Relaxed structures from a DFT study of an O vacancy near the interface of amorphous SiO2 on amorphous InGaZnO4 (model 2)

They can include metastable forms and reference structures, such as a clean host or a free molecule. Learned potentials proposed many of the starting structures, and made any amorphous part.

A reaction's end (Ga20HIn20O149Si35Zn20, charge +1), relaxed in HSE06:
245
Lattice="11 0 0 0 11 0 0 0 26.7144" pbc="T T T"
In 8.38 5.732 0.064
In 0.015 9.073 0.053
O 3.543 9.101 0.079
Zn 9.03 1.187 0.205
O 6.973 1.457 0.156
Zn 10.745 3.539 0.616
O 7.229 3.95 0.565
O 6.737 6.907 0.716
Zn 5.893 0.125 0.898
O 6.835 9.469 0.907
O 9.766 10.587 0.977
Ga 2.573 10.551 1.068
Zn 2.722 7.605 1.201
O 9.808 7.891 1.333
Zn 2.37 2.6 1.734
O 4.016 6.301 1.711
O 4.258 0.039 1.779
O 9.542 2.427 1.761
O 1.509 9.2 1.798
O 1.022 4.099 2.034
O 1.659 0.878 2.126
O 9.097 5.369 2.061
Zn 10.765 6.582 2.319
In 8.54 9.276 2.255
Zn 10.585 0.779 2.419
In 7.951 3.474 2.604
In 5.791 6.689 2.581
O 1.544 6.859 2.946
O 3.518 3.365 3.024
In 2.903 5.302 3.189
O 6.656 2.079 3.415
O 7.513 7.691 3.44
Ga 4.613 10.305 3.46
O 8.977 10.857 3.542
Ga 1.686 8.614 3.614
O 6.818 5.126 3.657
O 3.584 8.8 3.725
In 0.136 3.636 3.839
Ga 8.55 6.037 3.802
O 6.405 10.247 3.784
Zn 4.858 2.448 4.027
Zn 1.969 0.804 4.173
O 0.238 1.661 4.248
Ga 7.419 0.721 4.425
O 9.214 4.093 4.385
O 4.51 6.307 4.413
O 10.124 6.766 4.399
O 3.901 0.664 4.481
O 0.98 10.02 4.609
Zn 10.134 0.143 5.139
O 1.594 4.672 5.105
Zn 6.937 8.737 5.108
Ga 5.798 5.212 5.338
Ga 3.779 7.77 5.431
O 4.627 3.713 5.617
O 1.845 7.802 5.561
O 8.672 1.396 5.665
O 5.064 9.074 5.986
Ga 2.838 3.642 6.107
In 0.269 6.379 6.105
O 8.356 9.602 6.123
O 6.726 6.821 6.152
O 6.196 1.016 6.278
O 2.501 1.825 6.329
In 9.077 3.319 6.417
O 7.083 4.296 6.419
In 4.325 0.145 6.515
Ga 1.167 9.477 6.451
O 0.046 10.957 6.907
O 4.059 6.711 6.994
O 9.59 5.375 7.052
Zn 7.896 0.455 7.288
Ga 0.971 1.456 7.342
Zn 6.197 2.751 7.278
O 10.98 3.006 7.29
Ga 7.813 5.868 7.308
O 2.739 9.938 7.289
Zn 5.609 7.82 7.487
O 10.939 8.343 7.487
Ga 9.144 8.896 7.572
O 2.779 4.155 7.901
O 8.073 2.365 8.135
O 1.175 6.18 8.16
Ga 3.07 6.045 8.331
Zn 0.749 4.285 8.472
O 8.362 7.467 8.463
O 4.481 0.619 8.643
O 8.454 10.18 8.78
Zn 3.389 2.518 8.909
O 1.7 1.468 9.043
O 5.399 3.068 9.031
O 7.185 5.359 9.022
O 5.484 8.714 9.121
In 3.614 9.736 9.175
Ga 0.713 7.787 9.261
O 2.654 7.795 9.579
O 4.252 5.787 9.749
Ga 8.595 2.744 9.834
Ga 8.745 6.129 9.838
Ga 5.703 4.67 9.873
Zn 9.929 10.599 10.026
O 9.95 1.537 10.091
O 0.514 9.486 10.113
In 7.223 8.955 10.175
Ga 0.677 2.015 10.444
O 1.103 3.859 10.44
O 9.304 4.399 10.361
O 10.506 6.881 10.412
In 5.249 1.313 10.502
O 3.7 2.68 10.961
O 7.343 2.077 11.101
Ga 3.728 7.059 11.09
O 3.524 10.63 11.079
O 7.998 7.142 11.225
O 6.158 10.524 11.308
Zn 10.862 5.044 11.408
O 8.827 9.715 11.515
Ga 2.695 3.988 11.662
O 6.015 4.729 11.701
In 1.605 10.106 11.791
O 0.756 1.008 11.948
O 5.316 7.699 11.945
O 2.836 5.757 12.043
In 7.726 0.376 12.345
In 9.725 7.892 12.344
O 2.779 8.385 12.34
In 4.589 9.573 12.591
Zn 6.779 3.291 12.694
In 6.768 6.34 12.728
O 10.96 6.099 13.028
O 1.68 3.563 13.095
Zn 1.75 6.987 13.179
O 0.239 9.005 13.349
O 6.094 1.669 13.4
O 7.906 4.503 13.779
In 0.968 1.752 13.867
O 8.211 7.406 13.892
O 1.975 10.828 13.934
O 8.51 0.274 14.137
O 10.206 3.113 14.054
O 5.099 10.469 14.297
H 5.487 6.32 14.419
In 0.719 4.702 14.578
Si 0.874 9.857 14.6
Si 5.321 1.004 14.676
Si 8.943 3.79 14.797
O 3.91 1.809 14.928
O 1.804 6.406 15.173
O 10.83 10.954 15.226
O 3.85 7.976 15.345
Si 8.056 7.881 15.441
Si 9.22 10.694 15.413
O 1.576 2.964 15.559
Si 5.245 7.235 15.612
O 6.485 8.249 15.649
O 9.062 9.104 15.644
O 8.117 2.845 15.78
O 9.826 4.852 15.821
O 1.416 8.918 15.775
Si 3.111 2.694 16.016
Si 2.387 7.659 16.023
O 6.169 1.149 16.068
O 3.931 4.085 16.198
O 8.356 6.776 16.571
O 8.681 0.434 16.724
Si 7.582 1.614 16.686
O 5.176 6.277 16.88
Si 9.297 5.636 17.199
O 2.966 1.918 17.41
Si 4.69 4.827 17.413
O 2.619 7.509 17.594
O 5.99 4.06 17.896
O 8.512 4.599 18.111
O 10.468 6.275 18.097
O 7.537 2.108 18.218
O 0.67 0.823 18.346
O 3.689 4.933 18.649
Si 1.972 1.786 18.661
Si 7.336 3.64 18.662
O 1.416 3.209 19.19
Si 2.589 7.941 19.16
O 9.885 9.789 19.246
O 2.995 9.479 19.389
Si 10.846 0.083 19.543
Si 10.846 6.586 19.67
O 1.117 7.564 19.674
O 2.927 1.1 19.771
O 3.625 7.094 20.041
O 7.287 3.773 20.249
Si 3.806 5.504 20.163
O 9.916 1.162 20.329
O 0.138 5.165 20.399
O 9.706 7.453 20.431
Si 2.597 10.665 20.428
Si 1.267 4.005 20.597
Si 9.312 9.019 20.599
O 1.001 10.587 20.573
O 5.247 5.296 20.782
O 2.647 4.759 20.992
O 7.727 9.081 20.959
Si 6.441 4.459 21.442
O 0.988 2.893 21.736
Si 9.413 0.621 21.781
O 9.861 10.015 21.81
O 7.798 0.565 21.895
O 3.263 10.608 21.866
Si 7.271 10.041 22.216
O 5.787 3.278 22.308
O 7.341 5.478 22.269
O 5.682 9.912 22.289
O 10.068 1.549 22.917
Si 4.419 10.631 22.972
Si 0.487 2.302 23.151
O 4.887 1.096 23.449
O 9.634 5.023 23.398
O 8.815 7.423 23.358
Si 8.27 5.9 23.517
Si 5.276 2.635 23.668
O 7.877 9.755 23.698
O 1.402 1.262 24.014
O 3.92 3.361 24.219
O 0.494 3.52 24.192
O 0.956 6.034 24.29
O 3.862 9.854 24.258
Si 8.893 8.681 24.375
Si 10.792 4.923 24.491
O 6.436 2.851 24.787
O 3.265 7.324 24.807
O 10.33 9.176 24.833
O 7.559 5.648 24.912
Si 4.025 8.665 25.323
Si 2.075 6.393 25.398
O 5.614 8.373 25.441
Si 1.207 1.305 25.639
Si 3.453 3.545 25.746
O 8.191 8.195 25.782
O 2.753 4.981 25.946
O 10.24 4.925 26.036
O 10.789 1.871 26.166
O 1.538 10.848 26.248
O 2.369 2.392 26.272
Si 6.351 2.915 26.405
Si 6.771 8.256 26.532
O 1.337 7.187 26.592
O 4.746 3.194 26.702

A reaction's end (Ga20HIn20O149Si35Zn20, charge +1), relaxed in HSE06:
245
Lattice="11 0 0 0 11 0 0 0 26.7144" pbc="T T T"
In 8.341 5.697 0.032
O 6.958 1.425 0.146
In 0.002 9.076 0.073
O 3.556 9.086 0.131
Zn 9.012 1.189 0.209
O 7.234 3.91 0.53
Zn 10.725 3.546 0.613
O 6.728 6.879 0.73
Zn 5.872 0.098 0.892
O 6.823 9.448 0.914
O 9.748 10.595 0.986
Ga 2.564 10.549 1.082
Zn 2.692 7.596 1.212
O 9.81 7.92 1.376
Zn 2.359 2.617 1.711
O 3.991 6.297 1.715
O 4.239 0.066 1.789
O 9.524 2.44 1.773
O 1.498 9.204 1.813
O 1.002 4.112 2.027
O 1.634 0.895 2.117
O 9.062 5.373 2.051
Zn 10.741 6.576 2.325
In 8.527 9.289 2.275
Zn 10.562 0.792 2.417
In 7.919 3.481 2.602
In 5.759 6.706 2.584
O 3.494 3.373 3.015
O 1.52 6.86 2.958
In 2.88 5.306 3.201
O 6.615 2.098 3.421
O 7.479 7.704 3.444
Ga 4.578 10.335 3.47
O 8.943 10.894 3.539
O 6.78 5.133 3.644
Ga 1.664 8.614 3.628
In 0.1 3.649 3.819
Ga 8.515 6.046 3.791
O 3.562 8.827 3.756
O 6.364 10.266 3.802
Zn 4.819 2.469 4.045
Zn 1.933 0.802 4.14
O 0.229 1.685 4.267
Ga 7.385 0.743 4.431
O 9.189 4.11 4.391
O 4.46 6.324 4.416
O 10.089 6.772 4.396
O 3.846 0.687 4.498
O 0.94 10.034 4.599
Zn 10.101 0.184 5.141
O 1.548 4.676 5.125
Zn 6.883 8.747 5.111
Ga 5.753 5.222 5.322
Ga 3.752 7.785 5.458
O 4.569 3.744 5.631
O 1.818 7.821 5.568
O 8.647 1.443 5.661
O 5.036 9.085 6.047
In 0.233 6.376 6.097
O 6.647 6.822 6.111
O 8.31 9.659 6.079
Ga 2.787 3.68 6.161
O 6.161 1.044 6.26
O 2.502 1.865 6.443
In 9.068 3.35 6.441
O 7.058 4.301 6.386
Ga 1.125 9.515 6.436
In 4.29 0.161 6.521
O 0.021 0.007 6.905
O 4.023 6.718 7.019
O 9.534 5.405 7.064
Zn 7.865 0.492 7.265
Zn 6.179 2.778 7.256
Ga 7.749 5.887 7.269
O 2.691 9.957 7.3
Ga 0.933 1.493 7.399
O 10.939 3.045 7.414
O 10.869 8.382 7.422
Zn 5.584 7.814 7.535
Ga 9.063 8.903 7.52
O 2.709 4.188 7.967
O 1.102 6.186 8.137
O 8.063 2.368 8.152
Ga 3 6.077 8.339
O 8.167 7.521 8.346
O 4.487 0.596 8.636
Zn 0.675 4.334 8.626
O 8.402 10.211 8.741
Zn 3.366 2.505 8.865
O 5.37 3.109 8.984
O 7.154 5.341 8.994
O 1.661 1.478 9.103
Ga 0.619 7.847 9.172
O 5.367 8.618 9.238
In 3.564 9.743 9.182
O 2.543 7.788 9.537
O 4.187 5.821 9.796
Ga 8.697 6.157 9.78
Ga 8.568 2.738 9.857
Ga 5.664 4.691 9.875
Zn 9.855 10.643 9.996
In 7.175 9.031 10.125
O 0.476 9.574 10.068
O 9.945 1.558 10.199
O 10.281 7.093 10.156
O 9.237 4.406 10.414
In 5.275 1.338 10.451
Ga 0.676 2.006 10.528
O 1.036 3.847 10.731
O 3.704 2.671 10.867
O 7.291 2.047 11.089
Ga 3.558 7.067 11.067
O 7.839 7.199 11.1
O 3.452 10.637 11.065
O 6.054 10.517 11.337
O 8.758 9.766 11.475
Ga 2.717 3.923 11.678
O 5.983 4.73 11.709
In 1.542 10.148 11.747
Zn 10.511 4.662 11.903
O 0.927 1.155 12.118
In 9.732 7.977 12.127
O 2.92 5.708 12.186
O 2.783 8.309 12.267
O 5.225 7.6 12.35
In 7.586 0.317 12.458
Zn 6.87 3.298 12.653
In 6.956 6.269 12.713
O 10.815 6.324 12.72
In 4.335 9.784 12.785
H 4.702 7.28 13.101
Zn 1.486 7 13.206
O 0.338 9.034 13.258
O 6.141 1.77 13.492
O 2.585 3.513 13.462
O 10.328 3.472 13.626
O 7.992 4.612 13.64
O 8.361 7.43 13.751
O 2.397 10.507 13.802
O 8.904 0.659 13.884
In 0.972 2.165 13.896
O 5.582 10.437 14.238
In 3.63 5.126 14.278
Si 1.107 9.831 14.483
Si 9.17 4.032 14.639
Si 5.594 0.96 14.795
O 0.08 10.972 15.007
O 2.104 6.447 15.065
O 4.125 1.478 15.232
Si 9.447 10.883 15.158
Si 8.139 7.963 15.259
O 8.82 9.408 15.278
O 6.515 7.817 15.386
O 8.391 2.922 15.508
Si 5.169 6.99 15.585
O 4 8.111 15.579
O 1.622 2.374 15.749
O 1.436 8.881 15.734
O 9.81 5.022 15.764
Si 2.474 7.696 16.04
O 6.567 1.149 16.079
Si 3.146 2.344 16.164
O 3.858 3.886 16.204
O 9.114 0.627 16.542
O 8.711 7.178 16.526
Si 7.985 1.77 16.555
O 5.179 6.055 16.892
Si 9.325 5.805 17.106
Si 4.654 4.622 17.452
O 2.553 7.468 17.616
O 3.154 1.858 17.686
O 5.902 3.762 17.915
O 8.2 4.979 17.91
O 7.983 2.338 18.06
O 10.477 6.184 18.166
O 0.74 0.748 18.433
Si 7.391 3.747 18.559
O 3.646 4.823 18.659
Si 2.013 1.723 18.814
Si 2.567 7.891 19.182
O 1.42 3.155 19.264
O 9.855 9.752 19.28
O 2.98 9.428 19.43
Si 10.854 0.015 19.589
Si 10.836 6.536 19.716
O 1.115 7.509 19.739
O 2.881 1.041 19.999
O 3.635 7.028 20.009
O 7.371 3.826 20.159
Si 3.802 5.442 20.157
O 9.942 1.113 20.373
O 0.133 5.128 20.473
O 9.695 7.413 20.472
Si 2.557 10.554 20.528
Si 9.292 8.975 20.633
O 0.962 10.451 20.637
Si 1.267 3.977 20.651
O 5.268 5.237 20.718
O 2.658 4.726 21.03
O 7.704 9.039 20.991
Si 6.497 4.449 21.375
Si 9.405 0.582 21.814
O 0.981 2.87 21.788
O 7.787 0.533 21.915
O 9.825 9.97 21.857
O 3.206 10.406 21.969
O 7.362 5.49 22.216
Si 7.26 10.01 22.244
O 5.868 3.268 22.266
O 5.672 9.885 22.326
O 10.047 1.518 22.955
Si 4.408 10.606 23.003
Si 0.461 2.28 23.187
O 4.834 1.121 23.337
O 9.626 5.006 23.394
O 8.821 7.41 23.372
Si 8.262 5.888 23.493
Si 5.289 2.632 23.608
O 7.853 9.729 23.736
O 1.389 1.244 24.036
O 3.947 3.378 24.182
O 0.468 3.501 24.227
O 0.945 6.025 24.289
Si 8.886 8.662 24.394
O 3.928 9.93 24.377
Si 10.779 4.917 24.493
O 6.434 2.788 24.754
O 3.229 7.372 24.802
O 7.525 5.619 24.873
O 10.316 9.172 24.858
Si 2.065 6.403 25.39
Si 4.028 8.671 25.365
O 5.606 8.321 25.464
Si 1.209 1.303 25.658
Si 3.464 3.552 25.707
O 8.191 8.149 25.801
O 2.772 4.992 25.912
O 10.218 4.932 26.036
O 10.794 1.864 26.2
O 2.376 2.404 26.256
O 1.542 10.844 26.261
Si 6.346 2.88 26.371
Si 6.769 8.227 26.548
O 1.322 7.177 26.596
O 4.751 3.191 26.669
